Relaxed crystal structures

Nb40BC28 (C2), no spin, relaxed in r2SCAN:
{"group": "C2", "cell": {"a": 13.808, "b": 15.704, "c": 10.945, "beta": 131.48}, "sites": [["Nb", "4c", 0.3828, 0, 0.309], ["Nb", "4c", 0.3815, -0.0001, 0.8079], ["Nb", "4c", 0.8829, 0.0004, 0.559], ["Nb", "4c", 0.8816, -0.0009, 0.0594], ["Nb", "4c", 0.1325, 0.3031, 0.1836], ["Nb", "4c", 0.1349, 0.3044, 0.6892], ["Nb", "4c", 0.6349, 0.3051, 0.4399], ["Nb", "4c", 0.6347, 0.304, 0.9395], ["Nb", "4c", 0.1336, 0.6959, 0.1887], ["Nb", "4c", 0.1327, 0.6955, 0.687], ["Nb", "4c", 0.6364, 0.6953, 0.4424], ["Nb", "4c", 0.6337, 0.695, 0.9409], ["Nb", "4c", 0.1198, 0.1034, 0.1843], ["Nb", "4c", 0.1209, 0.1027, 0.6855], ["Nb", "4c", 0.6179, 0.1031, 0.4314], ["Nb", "4c", 0.6205, 0.1027, 0.9357], ["Nb", "4c", 0.1194, 0.896, 0.1834], ["Nb", "4c", 0.1208, 0.8981, 0.6849], ["Nb", "4c", 0.6209, 0.8981, 0.4344], ["Nb", "4c", 0.6224, 0.9005, 0.9363], ["C", "2a", 0, -0.0001, 0], ["C", "2b", 0, 0.0005, 0.5], ["C", "4c", 0.5004, 0, 0.2503], ["C", "2a", 0, 0.4014, 0], ["C", "2b", 0, 0.3995, 0.5], ["C", "4c", 0.5004, 0.3991, 0.2503], ["C", "2a", 0, 0.6009, 0], ["C", "2b", 0, 0.6005, 0.5], ["C", "4c", 0.5, 0.6009, 0.251], ["C", "4c", 0.2505, 0.1012, 0.1259], ["C", "4c", 0.2508, 0.1011, 0.6251], ["C", "4c", 0.2497, 0.8988, 0.1254], ["C", "4c", 0.2493, 0.9003, 0.6226], ["C", "4c", 0.251, 0.3008, 0.1253], ["C", "4c", 0.2502, 0.3007, 0.625], ["C", "4c", 0.249, 0.7, 0.1258], ["C", "4c", 0.2487, 0.699, 0.6231], ["B", "2a", 0, 0.2005, 0]]}
